Relaxed surfaces of GeO2 (P2/m)

Miller indices refer to the conventional cell with roughly a = 18.1 Å, b = 2.9 Å, c = 4.5 Å, beta = 91.3°. A slab's termination, or an adsorbate's site, needn't be the most stable one. Unless it was free, the lattice is the bulk crystal's, which may come from another functional.

A (001) slab (24 Ge and 48 O atoms), relaxed in r2SCAN with the first 26 atoms held:
72
Lattice="2.8687 0 0 0 18.1271 0 0 0 26.9756" pbc="T T F"
O 1.434 14.709 11.132
O 0 7.598 11.397
O 0 3.182 11.508
O 1.434 10.085 11.531
O 0 16.918 11.603
O 0 12.505 11.657
Ge 1.434 6.712 12.267
Ge 1.434 2.34 12.378
Ge 0 9.208 12.426
Ge 1.434 16.076 12.475
Ge 1.434 11.704 12.585
O 0 1.498 13.25
O 0 5.912 13.196
O 1.434 8.331 13.322
O 0 15.235 13.345
O 0 10.819 13.456
O 1.434 3.707 13.721
O 1.434 17.441 13.817
O 1.434 13.062 13.893
Ge 0 0.193 14.65
Ge 0 4.585 14.553
Ge 0 13.927 14.746
O 1.434 5.451 15.407
O 1.434 1.072 15.483
O 1.434 14.806 15.579
O 0 7.694 15.843
O 1.434 9.846 6.718
O 0 7.194 6.784
O 0 2.854 6.976
O 0 12.541 7.089
O 0 16.611 7.075
Ge 0 9.245 7.683
Ge 1.434 2.319 7.949
Ge 1.434 6.692 7.856
Ge 1.434 11.839 7.923
Ge 1.434 16.068 8.043
O 0 5.735 8.681
O 1.434 8.288 8.676
O 0 10.718 8.737
O 0 1.305 8.771
O 0 15.055 8.862
O 1.434 3.603 9.289
O 1.434 17.325 9.408
O 1.434 12.916 9.471
Ge 0 4.476 10.128
Ge 0 0.09 10.217
Ge 0 13.816 10.275
O 1.434 5.37 10.934
O 1.434 0.994 11.039
O 0 3.279 15.935
O 1.434 10.174 16.001
O 0 17.017 16.044
O 0 12.601 16.138
Ge 1.434 6.825 16.704
Ge 1.434 2.452 16.815
Ge 0 9.309 16.896
Ge 1.434 16.178 16.907
Ge 1.434 11.798 17.077
O 0 6.021 17.646
O 0 1.557 17.652
O 0 15.285 17.749
O 1.434 8.403 17.784
O 0 10.873 17.94
O 1.434 3.711 18.185
O 1.434 17.418 18.305
O 1.434 13.049 18.447
Ge 0 4.773 19.003
Ge 0 0.38 19.061
Ge 0 14.144 19.183
O 1.434 0.929 20.019
O 1.434 5.26 19.98
O 1.434 14.703 20.139

A (301) slab (24 Ge and 48 O atoms), relaxed in r2SCAN:
72
Lattice="2.8687 0 0 0 22.7404 0 0 0 26.1031" pbc="T T F"
O 0 18.91 6.743
O 0 2.431 7.827
Ge 1.434 18.743 7.804
O 1.434 16.811 8.166
O 1.434 20.767 8.231
O 1.434 0.316 8.691
Ge 0 21.829 8.735
O 0 8.7 8.762
Ge 1.434 2.253 8.878
O 1.434 4.269 9.161
O 0 18.639 9.215
Ge 0 16.809 9.395
O 1.434 6.57 9.528
Ge 0 5.37 9.587
O 0 14.859 9.628
Ge 1.434 8.524 9.818
O 1.434 10.52 10.095
O 0 2.15 10.254
Ge 0 11.612 10.539
O 1.434 12.817 10.48
O 0 21.617 10.54
O 1.434 16.626 10.697
Ge 1.434 14.758 10.846
O 0 8.348 11.177
O 0 5.133 11.39
O 1.434 19.643 11.824
Ge 1.434 21.561 11.786
O 1.434 0.674 11.975
Ge 0 1.891 12.097
O 0 14.52 12.081
O 1.434 3.111 12.336
O 0 11.322 12.323
Ge 1.434 4.976 12.582
O 1.434 6.828 12.86
O 0 21.35 12.986
Ge 0 8.06 13.052
O 0 17.511 13.117
Ge 0 19.43 13.052
O 1.434 9.292 13.244
Ge 1.434 11.144 13.521
O 0 4.798 13.78
O 1.434 13.009 13.767
O 0 1.6 14.022
Ge 0 14.229 14.006
O 1.434 15.447 14.128
Ge 1.434 17.3 14.317
O 1.434 19.218 14.279
O 0 10.987 14.713
O 0 7.772 14.927
Ge 1.434 1.363 15.258
O 1.434 22.235 15.406
O 1.434 3.304 15.623
Ge 0 4.509 15.564
O 0 17.243 15.563
O 0 13.97 15.849
O 1.434 5.6 16.008
Ge 1.434 7.596 16.285
O 0 1.261 16.475
Ge 0 10.75 16.516
O 1.434 9.55 16.576
Ge 0 22.052 16.708
O 1.434 11.851 16.942
O 0 20.222 16.888
Ge 1.434 13.867 17.226
O 0 7.42 17.341
O 1.434 15.804 17.412
Ge 0 17.032 17.368
O 1.434 18.094 17.872
O 1.434 22.05 17.937
O 0 13.689 18.276
Ge 1.434 20.117 18.299
O 0 19.95 19.36

A (100) slab (8 Ge and 16 O atoms), relaxed in r2SCAN with the first 12 atoms held:
24
Lattice="2.8687 0 0 0 4.4478 0 0 0 31.3311" pbc="T T F"
O 1.434 0.478 11.667
Ge 0 4.053 12.514
O 1.434 3.202 13.374
O 0 0.978 13.851
Ge 1.434 1.83 14.711
O 0 2.683 15.572
O 1.434 0.459 16.046
Ge 0 4.055 16.907
O 1.434 3.203 17.769
O 0 0.979 18.243
Ge 1.434 1.831 19.104
O 0 2.684 19.964
O 1.434 1.243 6.877
Ge 0 1.804 7.836
O 1.434 2.841 8.715
O 0 0.896 9.466
Ge 1.434 1.818 10.333
O 0 2.719 11.152
O 1.434 0.459 20.445
Ge 0 4.058 21.303
O 1.434 3.144 22.128
O 0 0.838 22.709
Ge 1.434 1.914 23.491
O 0 2.43 24.465

A (101) slab (24 Ge and 48 O atoms), relaxed in r2SCAN with the first 34 atoms held:
72
Lattice="2.8687 0 0 0 18.7582 0 0 0 27.991" pbc="T T F"
O 1.434 6.637 11.247
O 0 4.38 11.313
Ge 1.434 0.748 11.401
O 0 15.843 11.454
Ge 0 7.688 11.848
O 1.434 13.462 11.905
O 0 0.137 12.447
O 1.434 2.392 12.382
O 0 11.014 12.364
O 1.434 8.731 12.472
Ge 1.434 15.285 12.545
Ge 0 3.443 12.983
Ge 0 12.823 12.983
Ge 1.434 10.36 13.42
O 0 6.75 13.519
O 1.434 16.914 13.494
O 1.434 4.495 13.584
O 0 14.631 13.601
O 1.434 12.183 14.061
Ge 0 17.957 14.118
O 0 9.803 14.512
Ge 1.434 6.139 14.564
O 1.434 0.25 14.718
O 0 2.507 14.652
O 1.434 7.785 15.544
O 0 5.527 15.61
Ge 1.434 1.896 15.699
O 0 16.99 15.751
Ge 0 8.836 16.145
O 1.434 14.61 16.202
O 0 1.285 16.744
O 1.434 3.539 16.679
O 0 12.162 16.661
O 1.434 9.879 16.769
O 1.434 5.709 6.803
O 0 14.748 6.913
O 1.434 12.248 7.438
Ge 0 6.494 7.597
Ge 1.434 14.116 7.793
O 1.434 1.45 7.941
O 0 9.911 8.047
O 1.434 7.69 8.099
Ge 0 11.753 8.606
Ge 0 2.235 8.72
O 1.434 15.998 9.002
Ge 1.434 9.284 9.103
O 0 13.561 9.084
O 1.434 3.441 9.227
O 0 5.646 9.246
O 1.434 11.117 9.71
Ge 0 16.727 9.861
O 0 8.678 10.215
Ge 1.434 5.013 10.27
O 0 1.38 10.374
O 1.434 17.922 10.355
Ge 1.434 16.307 16.826
Ge 0 4.612 17.27
Ge 0 13.85 17.312
O 0 7.924 17.82
O 1.434 5.611 17.901
Ge 1.434 11.417 17.883
O 0 15.82 17.912
O 1.434 18.036 17.945
Ge 0 0.378 18.303
O 1.434 13.401 18.414
O 0 3.627 18.924
Ge 1.434 7.221 18.883
O 0 10.936 18.855
O 1.434 1.25 19.2
O 0 6.902 19.958
Ge 1.434 2.969 20.053
O 0 2.744 21.13
